Relaxed structures: Im-3m Na(100) on Pm-3m ScPd3(100)

8 cells of Na(100) on 9 of ScPd3(100), with [011] along [010]; the film is strained by +0.5% and +0.5% in the plane and −0.2% along its normal. The learned potential PET-MAD placed the film on the substrate, for up to three pairs of terminations. DFT then relaxed up to 6 Å on each side of the interface, with the rest of the substrate held and the rest of the film rigid, and the same atoms of each slab alone.

The interface (Na48Pd81Sc27), relaxed in r2SCAN+rVV10:
156
Lattice="11.8972 0 0 0 11.8972 0 0 0 35.84" pbc="T T F"
Sc 0 0 7.039
Sc 3.966 0 7.039
Sc 7.932 0 7.039
Pd 1.978 1.98 7.043
Pd 5.943 1.98 7.043
Pd 9.909 1.98 7.043
Sc 0 3.966 7.039
Sc 3.966 3.966 7.039
Sc 7.932 3.966 7.039
Pd 1.978 5.946 7.043
Pd 5.943 5.946 7.043
Pd 9.909 5.946 7.043
Sc 0 7.931 7.039
Sc 3.966 7.931 7.039
Sc 7.932 7.931 7.039
Pd 1.978 9.912 7.043
Pd 5.943 9.912 7.043
Pd 9.909 9.912 7.043
Pd 1.982 -0.001 8.96
Pd 5.948 -0.001 8.96
Pd 9.914 -0.001 8.96
Pd 3.964 1.98 8.96
Pd 7.93 1.98 8.96
Pd 11.896 1.98 8.96
Pd 1.982 3.965 8.96
Pd 5.948 3.965 8.96
Pd 9.914 3.965 8.96
Pd 3.964 5.946 8.96
Pd 7.93 5.946 8.96
Pd 11.896 5.946 8.96
Pd 1.982 7.931 8.96
Pd 5.948 7.931 8.96
Pd 9.914 7.931 8.96
Pd 3.964 9.912 8.96
Pd 7.93 9.912 8.96
Pd 11.896 9.912 8.96
Pd 1.982 1.984 10.952
Pd 5.948 1.984 10.952
Pd 9.914 1.984 10.952
Sc 0 3.964 10.974
Sc 3.966 3.964 10.974
Sc 7.931 3.964 10.974
Pd 1.982 5.95 10.952
Pd 5.948 5.95 10.952
Pd 9.914 5.95 10.952
Sc 0 7.93 10.974
Sc 3.966 7.93 10.974
Sc 7.931 7.93 10.974
Pd 1.982 9.915 10.952
Pd 5.948 9.915 10.952
Pd 9.914 9.915 10.952
Sc 0 11.895 10.974
Sc 3.966 11.895 10.974
Sc 7.931 11.895 10.974
Pd 5.952 0.004 12.931
Pd 9.91 0.004 12.931
Pd 3.976 1.983 12.921
Pd 7.931 1.983 12.936
Pd 11.886 1.983 12.921
Pd 1.982 3.976 12.921
Pd 5.952 3.962 12.931
Pd 9.91 3.962 12.931
Pd 7.931 5.943 12.923
Pd 0.003 5.952 12.931
Pd 3.962 5.952 12.931
Pd 1.983 7.932 12.935
Pd 5.942 7.932 12.923
Pd 9.92 7.932 12.923
Pd 0.003 9.91 12.931
Pd 3.962 9.91 12.931
Pd 7.931 9.92 12.923
Pd 1.983 11.887 12.921
Sc 3.967 -0.001 14.876
Sc 7.931 0.007 14.918
Sc 11.896 -0.001 14.876
Pd 1.982 1.983 14.854
Pd 5.965 1.983 14.937
Pd 9.897 1.983 14.938
Sc 3.966 3.967 14.876
Sc 7.931 3.959 14.918
Sc 11.896 3.967 14.877
Pd 5.946 5.947 14.9
Pd 9.916 5.947 14.9
Pd 1.982 5.966 14.938
Sc 0.006 7.932 14.918
Sc 3.959 7.931 14.918
Sc 7.931 7.932 14.852
Pd 1.983 9.898 14.938
Pd 5.947 9.916 14.9
Pd 9.916 9.916 14.9
Pd 1.983 0.036 16.797
Pd 0.036 1.982 16.797
Pd 3.929 1.983 16.797
Pd 1.982 3.929 16.796
Pd 7.931 5.981 16.812
Pd 5.98 7.932 16.813
Pd 9.883 7.932 16.813
Pd 7.931 9.884 16.814
Pd 7.931 1.984 16.92
Pd 5.929 3.988 16.853
Pd 9.933 3.989 16.853
Pd 3.987 5.929 16.854
Pd 11.875 5.93 16.854
Pd 1.983 7.932 16.921
Pd 3.988 9.934 16.853
Pd 11.876 9.935 16.852
Pd 5.929 11.876 16.853
Pd 9.933 11.876 16.853
Na 5.63 1.984 18.927
Na 10.23 1.989 18.926
Na 7.928 4.223 18.893
Na 1.979 5.628 18.927
Na 4.221 7.93 18.895
Na 11.645 7.935 18.894
Na 1.986 10.235 18.927
Na 7.933 11.648 18.895
Na 1.982 1.984 19.113
Na 7.932 7.935 19.09
Na 5.003 5.006 19.57
Na 10.848 5.017 19.57
Na 5.011 10.855 19.568
Na 10.859 10.861 19.562
Na 7.931 1.995 21.462
Na 1.985 7.932 21.457
Na 4.624 1.98 22.343
Na 11.244 1.984 22.34
Na 1.989 4.629 22.347
Na 7.934 5.301 22.336
Na 5.291 7.941 22.341
Na 10.581 7.939 22.341
Na 7.941 10.582 22.338
Na 1.986 11.236 22.346
Na 1.988 1.987 24.842
Na 7.937 1.987 24.842
Na 4.962 4.961 24.842
Na 10.911 4.961 24.842
Na 1.988 7.936 24.842
Na 7.937 7.936 24.842
Na 4.962 10.91 24.842
Na 10.911 10.91 24.842
Na 4.964 1.988 26.897
Na 10.913 1.988 26.897
Na 1.99 4.963 26.897
Na 7.938 4.963 26.897
Na 4.964 7.937 26.897
Na 10.913 7.937 26.897
Na 1.99 10.911 26.897
Na 7.938 10.911 26.897
Na 1.994 1.988 29.037
Na 7.942 1.988 29.037
Na 4.968 4.963 29.037
Na 10.917 4.963 29.037
Na 1.994 7.937 29.037
Na 7.942 7.937 29.037
Na 4.968 10.911 29.037
Na 10.917 10.911 29.037

The strained slab of Im-3m Na(100) alone (Na48), relaxed in r2SCAN+rVV10:
48
Lattice="11.8972 0 0 0 11.8972 0 0 0 24" pbc="T T F"
Na 4.971 1.977 6.526
Na 10.918 1.982 6.52
Na 1.998 4.955 6.518
Na 7.941 4.956 6.519
Na 4.964 7.935 6.521
Na 10.923 7.934 6.515
Na 1.994 10.908 6.527
Na 7.946 10.905 6.52
Na 1.992 1.987 8.695
Na 7.944 1.98 8.695
Na 4.97 4.959 8.692
Na 10.919 4.961 8.692
Na 1.987 7.93 8.698
Na 7.947 7.933 8.691
Na 4.969 10.903 8.696
Na 10.916 10.904 8.697
Na 4.966 1.984 10.835
Na 10.915 1.983 10.837
Na 1.996 4.956 10.839
Na 7.942 4.956 10.837
Na 4.968 7.93 10.834
Na 10.911 7.931 10.843
Na 1.995 10.908 10.837
Na 7.941 10.906 10.84
Na 1.992 1.983 13.038
Na 7.94 1.983 13.038
Na 4.966 4.958 13.038
Na 10.914 4.958 13.038
Na 1.992 7.932 13.038
Na 7.94 7.932 13.038
Na 4.966 10.906 13.038
Na 10.914 10.906 13.038
Na 4.968 1.985 15.093
Na 10.916 1.985 15.093
Na 1.993 4.959 15.093
Na 7.942 4.959 15.093
Na 4.968 7.933 15.093
Na 10.916 7.933 15.093
Na 1.993 10.908 15.093
Na 7.942 10.908 15.093
Na 1.997 1.985 17.233
Na 7.946 1.985 17.233
Na 4.972 4.959 17.233
Na 10.92 4.959 17.233
Na 1.997 7.933 17.233
Na 7.946 7.933 17.233
Na 4.972 10.908 17.233
Na 10.92 10.908 17.233

The interface (Na48Pd81Sc27), relaxed in r2SCAN+rVV10:
156
Lattice="11.8972 0 0 0 11.8972 0 0 0 35.84" pbc="T T F"
Pd 1.98 0.001 6.761
Pd 5.946 0.001 6.761
Pd 9.912 0.001 6.761
Pd 3.965 1.983 6.762
Pd 7.93 1.983 6.762
Pd 11.896 1.983 6.762
Pd 1.98 3.967 6.761
Pd 5.946 3.967 6.761
Pd 9.912 3.967 6.761
Pd 3.965 5.949 6.762
Pd 7.93 5.949 6.762
Pd 11.896 5.949 6.762
Pd 1.98 7.932 6.761
Pd 5.946 7.932 6.761
Pd 9.912 7.932 6.761
Pd 3.965 9.915 6.762
Pd 7.93 9.915 6.762
Pd 11.896 9.915 6.762
Sc 0 0.001 8.618
Sc 3.966 0.001 8.618
Sc 7.932 0.001 8.618
Sc 0 3.966 8.618
Sc 3.966 3.966 8.618
Sc 7.932 3.966 8.618
Sc 0 7.932 8.618
Sc 3.966 7.932 8.618
Sc 7.932 7.932 8.618
Pd 1.982 1.985 8.691
Pd 5.948 1.985 8.691
Pd 9.913 1.985 8.691
Pd 1.982 5.95 8.691
Pd 5.948 5.95 8.691
Pd 9.913 5.95 8.691
Pd 1.982 9.916 8.691
Pd 5.948 9.916 8.691
Pd 9.913 9.916 8.691
Pd 1.982 0 10.65
Pd 5.947 0 10.65
Pd 9.913 0 10.65
Pd 0 1.983 10.65
Pd 3.965 1.983 10.65
Pd 7.931 1.983 10.65
Pd 1.982 3.966 10.65
Pd 5.947 3.966 10.65
Pd 9.913 3.966 10.65
Pd 0 5.949 10.65
Pd 3.965 5.949 10.65
Pd 7.931 5.949 10.65
Pd 1.982 7.932 10.65
Pd 5.947 7.932 10.65
Pd 9.913 7.932 10.65
Pd 0 9.915 10.65
Pd 3.965 9.915 10.65
Pd 7.931 9.915 10.65
Sc 3.969 0.003 12.554
Sc 7.937 0.005 12.563
Sc 11.894 0.004 12.561
Pd 1.979 1.99 12.625
Pd 5.962 1.99 12.626
Pd 9.912 1.985 12.635
Sc 3.968 3.974 12.559
Sc 7.934 3.962 12.571
Sc 11.892 3.959 12.564
Pd 1.986 5.946 12.627
Pd 9.907 5.934 12.626
Pd 5.946 5.95 12.635
Sc 3.967 7.929 12.565
Sc 7.922 7.929 12.558
Sc 11.895 7.928 12.554
Pd 1.984 9.913 12.622
Pd 5.95 9.911 12.626
Pd 9.906 9.919 12.624
Pd 1.987 0.007 14.594
Pd 5.965 0.006 14.603
Pd 9.917 0.004 14.631
Pd 3.983 1.998 14.59
Pd 7.942 1.983 14.645
Pd 11.894 1.98 14.633
Pd 1.991 3.973 14.618
Pd 5.946 3.975 14.628
Pd 9.915 3.955 14.646
Pd 7.921 5.95 14.625
Pd 11.892 5.93 14.604
Pd 3.963 5.957 14.639
Pd 1.978 7.924 14.605
Pd 5.939 7.933 14.636
Pd 9.899 7.913 14.586
Pd 3.971 9.92 14.605
Pd 7.923 9.906 14.615
Pd 11.89 9.91 14.591
Sc 4.003 0.038 16.361
Sc 0.036 3.953 16.403
Sc 3.969 3.969 16.407
Sc 7.907 3.991 16.395
Sc 7.928 7.926 16.405
Sc 11.857 7.896 16.356
Sc 3.929 7.971 16.421
Sc 0.022 11.873 16.394
Sc 7.944 11.863 16.401
Pd 2.037 1.971 16.62
Pd 1.969 9.923 16.592
Pd 9.923 9.858 16.612
Pd 5.955 1.981 16.675
Pd 9.927 1.97 16.742
Pd 9.914 5.943 16.671
Pd 1.961 5.971 16.685
Pd 5.916 5.984 16.713
Pd 5.929 9.937 16.677
Na 7.74 1.942 19.075
Na 9.975 4.178 19.08
Na 3.795 5.886 19.075
Na 6.028 8.145 19.081
Na 1.226 8.498 19.126
Na 3.295 10.706 19.136
Na 10.129 11.125 19.146
Na 0.751 1.732 19.151
Na 4.194 2.202 19.326
Na 9.713 7.693 19.326
Na 6.831 5.084 19.598
Na 0.925 5.226 19.621
Na 6.576 11.043 19.59
Na 10.097 1.78 21.616
Na 3.595 8.304 21.705
Na 0.821 11.002 21.668
Na 6.738 2.293 22.58
Na 1.395 2.59 22.578
Na 4.082 4.936 22.59
Na 9.586 5.13 22.588
Na 0.323 7.57 22.576
Na 6.94 7.769 22.597
Na 9.237 10.479 22.558
Na 4.27 11.571 22.578
Na 3.835 2.087 25.146
Na 9.784 2.087 25.146
Na 0.861 5.062 25.146
Na 6.809 5.062 25.146
Na 3.835 8.036 25.146
Na 9.784 8.036 25.146
Na 0.861 11.01 25.146
Na 6.809 11.01 25.146
Na 0.862 2.089 27.201
Na 6.811 2.089 27.201
Na 3.837 5.063 27.201
Na 9.785 5.063 27.201
Na 0.862 8.037 27.201
Na 6.811 8.037 27.201
Na 3.837 11.012 27.201
Na 9.785 11.012 27.201
Na 3.841 2.089 29.341
Na 9.789 2.089 29.341
Na 0.866 5.063 29.341
Na 6.815 5.063 29.341
Na 3.841 8.037 29.341
Na 9.789 8.037 29.341
Na 0.866 11.012 29.341
Na 6.815 11.012 29.341
